Relaxed structures from a DFT study of interstitial Ar in Ta2O5 (C2/c)

They can include metastable forms and reference structures, such as a clean host or a free molecule. Learned potentials proposed many of the starting structures, and made any amorphous part.

A periodic cell (ArO120Ta48, charge +2), relaxed in r2SCAN:
169
Lattice="-12.8228 0 -0.0563 -3.7247 7.3006 -10.7666 -3.7247 -7.3006 -10.7666" pbc="T T T"
O -17.801 -0.396 -20.835
O -7.781 0.51 -20.145
O -10.551 -0.319 -19.559
O -13.076 0.335 -19.06
O -15.967 -0.287 -18.7
O -12.05 -1.909 -18.243
O -18.474 0.348 -18.208
Ta -10.158 -1.126 -17.592
Ta -16.64 1.244 -17.616
O -8.41 -0.448 -17.469
Ta -13.088 1.242 -17.451
O -14.864 1.943 -17.522
Ta -6.638 -1.199 -17.415
O -17.662 -2.075 -16.888
O -11.236 0.369 -16.869
O -17.667 2.779 -16.877
O -13.739 -0.302 -16.357
O -7.354 -2.705 -16.308
O -7.358 2.159 -16.294
O -10.32 -2.185 -16.071
O -16.654 0.285 -16.041
O -10.251 2.711 -16.014
O -12.839 -2.866 -15.557
O -6.338 -0.34 -15.461
O -12.76 2.078 -15.485
Ta -10.962 -3.699 -14.941
O -15.56 -1.939 -14.863
Ta -17.334 -1.206 -14.922
Ta -10.917 1.198 -14.906
Ta -17.327 3.626 -14.931
O -9.173 -4.36 -14.85
Ta -13.797 -1.23 -14.761
O -9.142 0.487 -14.82
O -15.551 2.928 -14.822
Ta -7.384 -3.646 -14.731
Ta -7.367 1.201 -14.72
Ta -13.771 3.618 -14.729
O -5.54 -2.751 -14.154
O -11.94 -0.367 -14.194
O -5.526 2.093 -14.13
O -11.932 4.524 -14.148
O -14.498 -4.638 -13.717
O -14.452 0.26 -13.651
O -8.052 -2.163 -13.619
O -8.037 2.706 -13.609
O -14.419 5.108 -13.572
O -17.352 -5.066 -13.397
O -10.964 -2.731 -13.387
O -17.315 4.621 -13.365
O -17.329 -0.268 -13.343
O -10.918 2.149 -13.328
O -7.002 -4.479 -12.795
O -13.438 -2.126 -12.847
O -7.023 0.346 -12.776
O -13.426 2.755 -12.79
O -7.027 5.217 -12.771
Ta -5.167 -3.582 -12.204
O -16.193 -2.921 -12.177
Ta -11.602 -1.207 -12.241
Ta -5.187 1.241 -12.18
Ta -11.579 3.642 -12.209
Ta -5.174 6.084 -12.179
Ta -11.464 -6.053 -12.14
Ta -7.957 -6.039 -12.086
O -9.744 -5.298 -12.123
Ta -14.444 -3.657 -12.084
O -9.831 -0.507 -12.145
Ta -14.459 1.221 -12.066
O -16.228 1.934 -12.148
O -9.818 4.374 -12.117
Ta -8.049 -1.192 -12.042
Ta -8.041 3.666 -12.036
Ta -14.495 5.917 -11.91
O -12.592 -4.545 -11.519
O -6.199 -2.063 -11.458
O -12.613 0.323 -11.491
O -6.206 2.782 -11.439
O -12.598 5.182 -11.425
O -15.092 -5.175 -10.99
O -15.125 -0.293 -10.966
O -8.718 7.057 -11.027
O -8.694 -2.701 -10.929
O -8.711 2.163 -10.93
O -15.132 4.439 -10.924
O -11.6 -2.182 -10.68
O -11.532 -7.032 -10.595
O -5.163 -4.576 -10.648
O -5.191 0.281 -10.607
O -11.6 2.679 -10.642
O -5.218 5.114 -10.613
O -14.113 -2.809 -10.169
O -7.667 -5.214 -10.106
O -7.705 -0.335 -10.093
O -14.116 2.039 -10.098
O -7.701 4.548 -10.088
Ta -12.257 -3.681 -9.552
Ta -5.815 -6.066 -9.517
O -10.48 -4.383 -9.472
Ta -5.861 -1.233 -9.51
Ta -12.273 1.175 -9.534
Ta -5.874 3.639 -9.494
Ta -12.232 6.045 -9.497
Ta -15.096 -6.111 -9.388
Ta -8.695 -3.693 -9.376
O -4.088 -1.943 -9.425
Ta -15.125 -1.257 -9.399
O -10.481 0.514 -9.417
Ta -8.707 1.212 -9.353
O -4.101 2.901 -9.368
O -10.433 5.382 -9.417
Ta -8.68 6.158 -9.444
Ta -15.144 3.534 -9.281
O -13.261 -5.236 -8.816
O -6.869 -2.777 -8.774
O -13.292 -0.375 -8.816
O -6.868 2.082 -8.756
O -13.271 4.5 -8.778
O -9.372 -2.195 -8.255
O -9.304 2.813 -8.279
O -2.939 -4.602 -8.225
O -2.977 0.258 -8.222
O -2.956 5.127 -8.216
O -12.294 -2.741 -7.981
O -12.291 2.154 -7.965
O -5.836 -5.12 -7.937
O -5.873 -0.279 -7.919
O -5.873 4.623 -7.928
O -8.35 -4.512 -7.407
O -14.78 -2.099 -7.449
O -8.392 0.335 -7.406
O -14.782 2.766 -7.4
Ta -12.958 -1.226 -6.864
O -11.156 -0.592 -6.864
Ta -12.918 3.692 -6.855
Ta -6.513 -3.63 -6.819
Ta -6.535 1.211 -6.833
Ta -9.24 3.938 -6.81
O -11.116 4.354 -6.772
O -4.738 -2.925 -6.73
Ta -9.369 -1.265 -6.687
O -4.765 1.921 -6.706
Ta -2.968 -3.65 -6.646
Ta -2.986 1.182 -6.634
O -7.537 -2.077 -6.065
O -13.972 0.335 -6.127
O -7.661 2.772 -6.118
Ar -10.348 1.809 -6.015
O -10.047 -2.716 -5.535
O -3.654 -0.298 -5.53
O -12.938 -2.175 -5.286
O -12.94 2.712 -5.288
O -6.581 0.29 -5.234
O -2.622 -2.785 -4.694
O -9.094 -0.347 -4.661
O -2.608 2.064 -4.663
O -11.758 0.411 -4.59
Ta -13.651 1.221 -4.161
Ta -7.195 -1.235 -4.117
O -5.427 -1.931 -4.028
Ta -3.635 -1.256 -3.948
Ta -10.049 0.961 -3.54
O -1.81 -0.343 -3.369
O -8.301 2.019 -3.392
O -11.98 0.177 -3.141
O -4.293 0.301 -2.881
O -7.197 -0.247 -2.546
O -9.665 0.27 -1.847
O -12.513 -0.58 -1.092
O -2.455 0.366 -0.707

A periodic cell (ArO120Ta48, charge +4), relaxed in r2SCAN:
169
Lattice="-12.8228 0 -0.0563 -3.7247 7.3006 -10.7666 -3.7247 -7.3006 -10.7666" pbc="T T T"
O -17.604 -0.301 -20.898
O -7.722 0.508 -20.234
O -10.535 -0.364 -19.586
O -13.011 0.245 -18.994
O -15.993 -0.373 -18.646
O -12.039 -2.091 -18.202
O -18.441 0.35 -18.225
Ta -10.156 -1.142 -17.723
O -8.394 -0.477 -17.574
Ta -16.653 1.259 -17.586
O -14.856 1.921 -17.589
Ta -6.625 -1.226 -17.423
Ta -13.083 1.246 -17.446
O -17.63 -2.125 -16.888
O -11.207 0.353 -16.889
O -17.633 2.797 -16.874
O -7.334 -2.704 -16.325
O -13.737 -0.26 -16.342
O -7.303 2.148 -16.322
O -10.147 -2.033 -16.048
O -16.625 0.279 -16.033
O -10.213 2.7 -16.025
O -12.719 -2.764 -15.53
O -6.293 -0.367 -15.49
O -12.717 2.094 -15.499
Ta -10.817 -3.474 -15.049
Ta -10.849 1.116 -15.004
O -9.124 -4.349 -14.857
O -15.516 -1.962 -14.865
Ta -17.289 -1.25 -14.942
O -9.079 0.464 -14.87
O -15.507 2.948 -14.858
Ta -17.293 3.636 -14.926
Ta -13.759 -1.223 -14.774
Ta -7.355 -3.642 -14.731
Ta -7.298 1.183 -14.749
Ta -13.737 3.624 -14.749
O -11.892 -0.37 -14.211
O -5.467 2.077 -14.153
O -11.847 4.491 -14.155
O -5.498 -2.792 -14.145
O -14.403 0.282 -13.662
O -7.974 2.679 -13.651
O -14.356 -4.62 -13.631
O -8.003 -2.15 -13.623
O -14.352 5.174 -13.614
O -17.282 -0.296 -13.363
O -17.334 -5.166 -13.313
O -10.925 -2.744 -13.346
O -10.833 2.019 -13.334
O -17.279 4.587 -13.343
O -7.018 -4.52 -12.779
O -13.417 -2.079 -12.819
O -6.969 0.344 -12.79
O -13.381 2.795 -12.813
O -6.979 5.196 -12.768
Ta -11.682 -5.711 -12.569
Ta -11.463 3.464 -12.325
O -9.852 -5.431 -12.215
Ta -5.198 -3.606 -12.203
O -16.228 -2.912 -12.197
Ta -11.568 -1.189 -12.246
O -9.788 -0.498 -12.164
Ta -5.117 1.204 -12.206
O -16.178 1.95 -12.17
Ta -5.171 6.051 -12.185
Ta -14.476 -3.581 -12.084
Ta -14.415 1.218 -12.075
Ta -7.946 3.594 -12.057
O -9.726 4.221 -12.143
Ta -14.442 6.168 -12.077
Ta -8.015 -6.074 -12.041
Ta -8.011 -1.176 -12.048
O -11.012 6.288 -12.031
O -12.323 5.422 -11.608
O -12.543 -4.441 -11.491
O -6.168 -2.075 -11.45
O -12.573 0.361 -11.503
O -6.133 2.759 -11.452
O -15.029 -5.129 -10.966
O -8.664 -2.698 -10.956
O -15.096 -0.274 -10.972
O -8.634 2.109 -10.928
O -14.809 4.647 -10.913
O -8.666 7.019 -10.923
O -5.157 -4.574 -10.619
O -11.594 -2.094 -10.642
O -5.14 0.273 -10.611
O -11.617 2.74 -10.635
O -5.142 5.131 -10.603
Ar -11.147 -6.501 -10.072
O -7.678 -5.218 -10.107
O -14.094 -2.768 -10.136
O -7.661 -0.36 -10.081
O -14.088 2.065 -10.115
O -7.647 4.489 -10.088
Ta -5.777 -6.111 -9.594
Ta -12.262 -3.537 -9.481
Ta -5.82 -1.21 -9.496
O -10.466 0.496 -9.452
Ta -12.243 1.19 -9.526
O -4.044 2.914 -9.472
Ta -5.849 3.6 -9.504
O -10.499 5.425 -9.483
Ta -15.058 -6.041 -9.361
O -10.459 -4.184 -9.413
Ta -8.643 -3.625 -9.369
O -4.052 -1.939 -9.412
Ta -15.115 -1.206 -9.381
Ta -15.119 3.571 -9.373
Ta -12.363 5.895 -9.355
Ta -8.682 6.018 -9.36
Ta -8.686 1.179 -9.346
O -13.22 -5.171 -8.783
O -6.819 -2.791 -8.769
O -13.272 -0.342 -8.8
O -6.833 2.071 -8.741
O -13.223 4.39 -8.731
O -9.345 2.714 -8.263
O -2.878 5.136 -8.253
O -2.918 -4.581 -8.227
O -9.322 -2.109 -8.248
O -2.968 0.285 -8.211
O -5.788 -5.205 -7.953
O -12.229 -2.65 -7.899
O -5.846 -0.279 -7.896
O -12.253 2.108 -7.922
O -5.797 4.575 -7.933
O -8.324 -4.514 -7.419
O -14.753 -2.071 -7.428
O -8.35 0.36 -7.365
O -14.768 2.776 -7.448
Ta -6.453 -3.746 -6.899
Ta -12.964 -1.153 -6.81
O -11.174 -0.438 -6.752
Ta -6.515 1.222 -6.795
Ta -12.891 3.581 -6.767
O -11.143 4.355 -6.78
O -4.719 -2.935 -6.74
Ta -9.438 -1.165 -6.691
O -4.748 1.946 -6.72
Ta -9.351 3.681 -6.698
Ta -2.948 -3.615 -6.631
Ta -2.979 1.234 -6.632
O -7.483 -2.108 -6.115
O -13.967 0.378 -6.098
O -7.508 2.813 -6.1
O -10.058 2.157 -5.593
O -9.986 -2.677 -5.542
O -3.636 -0.28 -5.518
O -12.936 -2.133 -5.254
O -6.523 0.294 -5.163
O -12.884 2.682 -5.182
O -2.608 -2.79 -4.69
O -9.018 -0.343 -4.699
O -2.608 2.087 -4.681
Ta -7.181 -1.38 -4.381
O -11.862 0.447 -4.074
Ta -13.658 1.195 -4.114
Ta -10.139 1.173 -4.06
O -5.429 -1.939 -4.015
Ta -3.618 -1.243 -3.952
O -8.144 2.117 -3.552
O -1.809 -0.376 -3.364
O -4.304 0.248 -2.831
O -7.317 -0.365 -2.472
O -9.621 0.424 -2.007
O -12.473 -0.494 -1.386
O -2.449 0.349 -0.71

A periodic cell (ArO120Ta48, charge -1, atomic moments summing to 0.8 μB), relaxed in r2SCAN:
169
Lattice="-12.8228 0 -0.0563 -3.7247 7.3006 -10.7666 -3.7247 -7.3006 -10.7666" pbc="T T T"
O -17.799 -0.39 -20.874
O -7.783 0.548 -20.178
O -10.593 -0.394 -19.56
O -13.084 0.259 -19.014
O -15.911 -0.287 -18.727
O -12.082 -2.086 -18.166
O -18.378 0.218 -18.182
Ta -10.229 -1.207 -17.593
Ta -16.62 1.222 -17.619
O -8.46 -0.485 -17.506
O -14.849 1.925 -17.512
Ta -6.687 -1.216 -17.412
Ta -13.072 1.229 -17.445
O -17.668 -2.101 -16.856
O -11.243 0.345 -16.868
O -17.579 2.769 -16.806
O -7.371 -2.719 -16.326
O -13.749 -0.276 -16.32
O -7.361 2.183 -16.228
O -10.243 -2.158 -16.015
O -16.625 0.259 -16.035
O -10.231 2.688 -16.043
O -12.76 -2.776 -15.478
O -6.337 -0.352 -15.462
O -12.736 2.089 -15.497
Ta -10.933 -3.655 -14.9
Ta -17.32 -1.216 -14.934
Ta -10.906 1.202 -14.916
Ta -17.267 3.62 -14.915
O -9.166 -4.389 -14.847
Ta -7.399 -3.684 -14.753
O -15.547 -1.937 -14.824
O -9.143 0.467 -14.82
O -15.499 2.913 -14.815
Ta -13.734 3.648 -14.764
Ta -13.774 -1.223 -14.741
Ta -7.373 1.17 -14.703
O -5.552 -2.78 -14.168
O -11.923 -0.342 -14.172
O -11.905 4.526 -14.189
O -5.51 2.092 -14.144
O -14.424 0.306 -13.661
O -14.422 5.145 -13.65
O -14.435 -4.61 -13.619
O -8.042 -2.161 -13.638
O -8.036 2.683 -13.598
O -17.3 -5.111 -13.45
O -10.914 -2.696 -13.332
O -17.332 -0.273 -13.342
O -10.894 2.175 -13.349
O -17.294 4.579 -13.34
O -7.082 -4.529 -12.86
O -13.432 -2.079 -12.793
O -7.017 0.34 -12.784
O -13.387 2.81 -12.816
O -6.998 5.197 -12.81
Ta -5.225 -3.64 -12.305
Ta -11.592 -6.073 -12.222
O -9.815 -5.376 -12.153
Ta -11.587 -1.185 -12.219
Ta -5.173 1.28 -12.229
O -16.204 1.951 -12.156
Ta -11.551 3.695 -12.241
O -9.788 4.409 -12.153
Ta -5.152 6.081 -12.197
O -16.249 -2.983 -12.137
Ta -8.033 -1.215 -12.058
O -9.799 -0.498 -12.139
Ta -14.417 1.276 -12.094
Ta -8.015 3.684 -12.054
Ta -14.436 6.097 -12.071
Ta -8.041 -6.074 -12.036
Ta -14.452 -3.639 -12.047
O -12.583 -4.509 -11.488
O -12.545 0.396 -11.509
O -6.182 2.838 -11.486
O -12.584 5.216 -11.501
O -6.176 -2.086 -11.447
O -5.413 -4.871 -10.953
O -14.977 -0.246 -11.01
O -15.102 4.591 -10.959
O -15.042 -5.147 -10.894
O -8.684 -2.711 -10.941
O -8.698 2.189 -10.924
O -8.761 7.017 -10.933
O -11.583 -7.042 -10.653
O -11.587 -2.146 -10.651
O -11.546 2.743 -10.658
O -5.343 0.431 -10.628
O -5.143 5.137 -10.609
O -7.753 -5.244 -10.081
O -14.101 -2.76 -10.109
O -7.734 -0.328 -10.095
O -14.07 2.111 -10.131
O -7.672 4.528 -10.101
Ta -5.882 -6.181 -9.559
Ta -12.225 1.249 -9.557
O -10.472 -4.347 -9.451
Ta -12.255 -3.671 -9.548
O -4.053 -1.298 -9.474
Ta -5.927 -1.117 -9.522
Ta -5.83 3.636 -9.52
Ta -12.231 6.054 -9.53
Ta -8.69 -3.664 -9.354
Ar -4.086 -3.638 -9.406
Ta -15.013 -1.118 -9.382
O -10.47 0.507 -9.449
O -4.059 2.919 -9.419
Ta -15.109 3.636 -9.38
O -10.472 5.311 -9.448
Ta -8.714 6.051 -9.37
Ta -15.059 -6.171 -9.34
Ta -8.713 1.246 -9.345
O -13.178 -5.253 -8.816
O -6.847 -2.75 -8.786
O -13.207 -0.318 -8.802
O -6.869 2.108 -8.77
O -13.271 4.529 -8.8
O -15.626 0.408 -8.268
O -9.36 -2.145 -8.25
O -9.391 2.735 -8.239
O -2.973 5.138 -8.23
O -5.914 -5.156 -8.001
O -15.512 -4.847 -7.961
O -12.26 -2.708 -7.964
O -12.238 2.196 -7.981
O -5.916 -0.245 -7.898
O -5.842 4.592 -7.941
O -14.768 -2.078 -7.456
O -8.366 -4.507 -7.41
O -8.375 0.385 -7.398
O -14.756 2.828 -7.419
Ta -6.49 -3.647 -6.853
O -4.692 -2.985 -6.757
Ta -12.903 -1.21 -6.847
O -11.138 -0.493 -6.759
Ta -6.521 1.275 -6.81
Ta -12.925 3.685 -6.847
Ta -9.351 -1.186 -6.678
O -4.738 1.962 -6.736
Ta -9.386 3.694 -6.659
O -11.151 4.408 -6.746
Ta -2.951 1.279 -6.616
Ta -2.89 -3.63 -6.537
O -7.515 -2.081 -6.107
O -13.924 0.343 -6.118
O -7.551 2.806 -6.083
O -10.028 -2.695 -5.568
O -3.61 -0.266 -5.551
O -10.046 2.176 -5.549
O -12.899 -2.16 -5.266
O -12.903 2.683 -5.307
O -6.514 0.3 -5.246
O -2.564 -2.778 -4.672
O -9.017 -0.338 -4.728
O -2.607 2.094 -4.699
Ta -7.167 -1.225 -4.161
Ta -13.57 1.167 -4.203
O -5.396 -1.939 -4.069
O -11.799 0.468 -4.08
Ta -3.626 -1.213 -3.959
Ta -10.036 1.203 -3.983
O -1.776 -0.351 -3.378
O -8.206 2.091 -3.4
O -4.311 0.261 -2.856
O -7.194 -0.272 -2.582
O -9.7 0.346 -2.033
O -12.48 -0.482 -1.391
O -2.569 0.205 -0.713

A periodic cell (ArO120Ta48, charge +1, atomic moments summing to 0.9 μB), relaxed in r2SCAN:
169
Lattice="-12.8228 0 -0.0563 -3.7247 7.3006 -10.7666 -3.7247 -7.3006 -10.7666" pbc="T T T"
O -17.818 -0.421 -20.883
O -7.789 0.53 -20.244
O -10.591 -0.378 -19.555
O -13.09 0.266 -19.024
O -15.944 -0.263 -18.753
O -12.08 -2.08 -18.169
O -18.403 0.248 -18.199
Ta -10.233 -1.214 -17.587
Ta -16.616 1.236 -17.617
O -8.459 -0.482 -17.511
Ta -13.077 1.217 -17.45
O -14.853 1.943 -17.53
Ta -6.706 -1.24 -17.393
O -17.676 -2.094 -16.866
O -11.253 0.341 -16.869
O -17.615 2.774 -16.814
O -7.383 -2.726 -16.318
O -13.766 -0.273 -16.333
O -7.39 2.214 -16.17
O -10.242 -2.16 -16.012
O -16.627 0.264 -16.049
O -10.236 2.686 -16.048
O -12.764 -2.771 -15.481
O -6.341 -0.346 -15.472
O -12.733 2.08 -15.506
Ta -10.942 -3.659 -14.897
Ta -17.327 -1.215 -14.935
Ta -10.911 1.189 -14.911
Ta -17.247 3.6 -14.906
O -9.168 -4.386 -14.831
O -15.557 -1.938 -14.819
O -9.147 0.457 -14.814
O -15.494 2.9 -14.822
Ta -13.717 3.637 -14.784
Ta -7.402 -3.689 -14.733
Ta -13.785 -1.221 -14.75
Ta -7.381 1.16 -14.675
O -5.542 -2.775 -14.161
O -11.933 -0.345 -14.174
O -11.914 4.527 -14.191
O -5.51 2.098 -14.137
O -14.43 0.304 -13.664
O -14.438 5.137 -13.682
O -14.446 -4.603 -13.636
O -8.043 -2.158 -13.635
O -8.043 2.684 -13.583
O -17.331 -5.123 -13.406
O -17.338 -0.266 -13.351
O -10.899 2.174 -13.355
O -17.304 4.593 -13.352
O -10.928 -2.698 -13.33
O -7.072 -4.524 -12.83
O -13.442 -2.081 -12.805
O -7.021 0.348 -12.771
O -13.394 2.81 -12.823
O -7.003 5.22 -12.802
Ta -5.221 -3.613 -12.272
Ta -11.602 -6.076 -12.224
Ta -11.59 -1.182 -12.22
Ta -5.166 1.28 -12.213
O -16.206 1.968 -12.168
Ta -11.554 3.686 -12.241
Ta -5.16 6.093 -12.199
O -9.828 -5.361 -12.132
Ta -14.434 -3.636 -12.069
O -16.243 -2.99 -12.093
Ta -8.041 -1.207 -12.055
O -9.813 -0.491 -12.138
Ta -14.421 1.286 -12.104
O -9.794 4.409 -12.147
Ta -14.437 6.069 -12.109
Ta -8.061 -6.059 -12.027
Ta -8.02 3.684 -12.045
O -12.589 -4.507 -11.491
O -6.193 -2.06 -11.465
O -12.577 0.382 -11.504
O -6.185 2.835 -11.479
O -12.589 5.215 -11.5
O -15.038 -0.231 -11.007
O -15.104 4.583 -10.975
O -15.013 -5.201 -10.944
O -8.694 -2.711 -10.94
O -8.708 2.197 -10.919
O -8.736 7.014 -10.941
O -5.377 -4.713 -10.809
O -11.607 -7.043 -10.653
O -11.561 2.732 -10.659
O -11.595 -2.147 -10.648
O -5.299 0.412 -10.617
O -5.161 5.151 -10.616
O -7.745 -5.248 -10.094
O -14.102 -2.751 -10.135
O -7.739 -0.322 -10.101
O -14.082 2.107 -10.132
O -7.673 4.529 -10.095
Ta -12.239 1.241 -9.555
Ta -5.881 -6.16 -9.545
Ta -12.262 -3.658 -9.548
O -4.086 -1.467 -9.501
Ta -5.937 -1.124 -9.52
Ta -5.834 3.634 -9.518
Ta -12.215 6.033 -9.534
Ta -15.045 -6.229 -9.415
O -10.483 -4.351 -9.445
Ta -8.7 -3.661 -9.36
Ta -15.041 -1.12 -9.408
O -10.481 0.505 -9.446
O -4.061 2.928 -9.421
Ta -15.11 3.637 -9.39
O -10.463 5.313 -9.442
Ta -8.698 6.055 -9.368
Ta -8.723 1.247 -9.346
Ar -3.783 -3.771 -9.228
O -13.282 -5.215 -8.805
O -6.829 -2.771 -8.795
O -13.243 -0.327 -8.8
O -6.872 2.11 -8.769
O -13.268 4.524 -8.803
O -9.351 -2.148 -8.254
O -2.871 0.355 -8.209
O -9.396 2.737 -8.24
O -2.962 5.147 -8.23
O -5.877 -5.149 -7.997
O -12.271 -2.704 -7.968
O -12.251 2.184 -7.974
O -5.908 -0.245 -7.902
O -5.84 4.595 -7.94
O -2.843 -5.118 -7.728
O -14.793 -2.135 -7.463
O -8.351 -4.514 -7.415
O -8.381 0.382 -7.399
O -14.767 2.811 -7.428
Ta -6.525 -3.644 -6.843
Ta -12.917 -1.207 -6.844
O -11.152 -0.503 -6.756
Ta -6.524 1.273 -6.812
Ta -12.93 3.676 -6.848
O -4.709 -2.972 -6.733
Ta -9.36 -1.181 -6.684
O -4.742 1.959 -6.729
Ta -9.389 3.693 -6.661
O -11.16 4.403 -6.747
Ta -2.96 1.269 -6.624
Ta -2.932 -3.574 -6.448
O -7.514 -2.083 -6.106
O -13.94 0.335 -6.116
O -7.554 2.805 -6.083
O -10.024 -2.707 -5.585
O -10.051 2.173 -5.554
O -3.622 -0.272 -5.538
O -12.927 -2.173 -5.274
O -12.922 2.691 -5.294
O -6.522 0.299 -5.245
O -2.601 -2.782 -4.683
O -9.025 -0.347 -4.732
O -2.62 2.092 -4.697
Ta -7.174 -1.216 -4.157
Ta -13.584 1.187 -4.184
O -5.402 -1.937 -4.066
O -11.815 0.477 -4.079
Ta -10.045 1.199 -3.993
Ta -3.651 -1.175 -3.929
O -1.794 -0.347 -3.378
O -8.217 2.086 -3.4
O -4.34 0.288 -2.86
O -7.19 -0.27 -2.576
O -9.703 0.336 -2.04
O -12.48 -0.496 -1.401
O -2.519 0.292 -0.715

A periodic cell (ArO120Ta48, charge +3, atomic moments summing to 0.9 μB), relaxed in r2SCAN:
169
Lattice="-12.8228 0 -0.0563 -3.7247 7.3006 -10.7666 -3.7247 -7.3006 -10.7666" pbc="T T T"
O -17.663 -0.315 -20.887
O -7.742 0.484 -20.248
O -10.564 -0.367 -19.588
O -13.04 0.243 -18.995
O -16.061 -0.381 -18.689
O -12.077 -2.093 -18.202
O -18.493 0.344 -18.227
Ta -10.206 -1.127 -17.693
O -8.432 -0.482 -17.56
Ta -16.659 1.213 -17.622
O -14.875 1.909 -17.598
Ta -6.663 -1.224 -17.421
Ta -13.093 1.241 -17.446
O -17.663 -2.128 -16.885
O -11.237 0.365 -16.877
O -17.66 2.774 -16.89
O -7.363 -2.711 -16.318
O -13.766 -0.252 -16.338
O -7.346 2.148 -16.324
O -10.184 -2.062 -16.057
O -16.652 0.269 -16.043
O -10.246 2.721 -16.049
O -12.749 -2.753 -15.538
O -6.333 -0.366 -15.487
O -12.746 2.115 -15.508
Ta -10.857 -3.502 -15.033
Ta -17.321 3.614 -14.957
O -15.541 -1.951 -14.863
Ta -17.319 -1.244 -14.942
Ta -10.899 1.201 -14.935
O -15.527 2.939 -14.878
O -9.15 -4.358 -14.849
Ta -13.781 -1.218 -14.771
O -9.13 0.495 -14.845
Ta -13.77 3.637 -14.755
Ta -7.375 -3.658 -14.737
Ta -7.348 1.183 -14.748
O -5.518 -2.797 -14.15
O -11.928 -0.331 -14.195
O -5.509 2.078 -14.162
O -11.885 4.574 -14.148
O -14.438 0.285 -13.659
O -8.024 2.697 -13.652
O -14.405 -4.652 -13.631
O -8.026 -2.155 -13.633
O -14.391 5.154 -13.613
O -10.93 -2.699 -13.367
O -17.322 -0.282 -13.371
O -17.303 4.571 -13.367
O -17.347 -5.173 -13.321
O -10.908 2.167 -13.349
O -7.025 -4.522 -12.785
O -13.434 -2.087 -12.832
O -7.006 0.352 -12.799
O -13.415 2.806 -12.818
O -7 5.193 -12.776
Ta -11.644 -5.77 -12.536
Ta -11.589 -1.175 -12.253
O -9.827 -5.36 -12.178
Ta -5.202 -3.609 -12.211
O -16.235 -2.921 -12.204
O -9.813 -0.479 -12.164
Ta -5.158 1.228 -12.211
O -16.212 1.954 -12.177
Ta -11.553 3.631 -12.221
Ta -5.136 6.045 -12.205
Ta -14.479 -3.604 -12.102
Ta -8.038 -1.179 -12.063
Ta -14.437 1.24 -12.084
Ta -8.012 3.624 -12.068
O -9.789 4.336 -12.118
Ta -8.016 -6.066 -12.043
Ta -14.406 6.09 -12.035
O -12.559 -4.471 -11.512
O -6.19 -2.076 -11.476
O -12.606 0.362 -11.503
O -6.191 2.77 -11.471
O -12.547 5.247 -11.416
O -15.051 -5.136 -10.974
O -8.688 -2.696 -10.968
O -15.123 -0.263 -10.976
O -8.698 2.138 -10.946
O -15.05 4.612 -10.904
O -8.686 7.032 -10.918
O -11.616 -2.102 -10.658
O -5.174 -4.584 -10.629
O -5.17 0.274 -10.634
O -11.602 2.708 -10.632
O -5.166 5.121 -10.62
Ar -11.196 -6.542 -10.057
O -7.685 -5.222 -10.118
O -14.114 -2.773 -10.148
O -7.692 -0.351 -10.106
O -14.113 2.07 -10.117
O -7.688 4.496 -10.098
Ta -5.79 -6.142 -9.619
Ta -12.285 -3.548 -9.505
Ta -5.846 -1.216 -9.527
O -10.496 0.481 -9.454
Ta -12.273 1.183 -9.526
Ta -5.888 3.62 -9.512
O -10.517 5.402 -9.469
Ta -15.075 -6.062 -9.379
O -10.485 -4.209 -9.437
Ta -8.67 -3.637 -9.386
O -4.078 -1.943 -9.439
Ta -15.14 -1.212 -9.4
Ta -8.723 1.186 -9.371
O -4.113 2.867 -9.448
Ta -15.194 3.549 -9.372
Ta -12.392 5.819 -9.411
Ta -8.705 6.021 -9.359
O -13.251 -5.177 -8.798
O -6.837 -2.805 -8.805
O -13.299 -0.353 -8.81
O -6.88 2.076 -8.774
O -13.288 4.36 -8.739
O -9.357 -2.123 -8.276
O -9.382 2.708 -8.263
O -2.948 -4.594 -8.241
O -2.987 0.266 -8.209
O -2.928 5.106 -8.228
O -5.795 -5.237 -7.97
O -12.248 -2.663 -7.92
O -5.866 -0.267 -7.949
O -12.283 2.102 -7.926
O -5.845 4.588 -7.944
O -8.344 -4.525 -7.449
O -14.772 -2.085 -7.441
O -8.383 0.357 -7.406
O -14.798 2.756 -7.422
Ta -6.457 -3.772 -6.947
O -4.734 -2.945 -6.772
Ta -12.995 -1.17 -6.828
O -11.205 -0.446 -6.779
Ta -6.54 1.237 -6.84
Ta -12.938 3.577 -6.772
O -11.18 4.338 -6.783
Ta -9.467 -1.161 -6.726
O -4.767 1.941 -6.729
Ta -9.385 3.674 -6.696
Ta -2.962 -3.639 -6.647
Ta -3.006 1.215 -6.626
O -7.51 -2.132 -6.214
O -13.979 0.363 -6.097
O -7.536 2.805 -6.107
O -10.008 -2.669 -5.553
O -10.063 2.149 -5.579
O -3.647 -0.291 -5.508
O -12.949 -2.148 -5.271
O -6.522 0.235 -5.28
O -12.904 2.677 -5.188
O -2.62 -2.797 -4.703
O -9.007 -0.358 -4.75
O -2.623 2.074 -4.677
Ta -7.176 -1.452 -4.481
O -5.423 -1.987 -4.064
O -11.854 0.447 -4.082
Ta -13.651 1.182 -4.122
Ta -10.112 1.151 -4.048
Ta -3.628 -1.26 -3.94
O -8.197 2.164 -3.518
O -1.808 -0.386 -3.366
O -7.017 -0.105 -2.854
O -4.316 0.242 -2.831
O -9.558 0.349 -2.045
O -7.128 -0.5 -1.583
O -12.454 -0.518 -1.379
O -2.453 0.335 -0.721
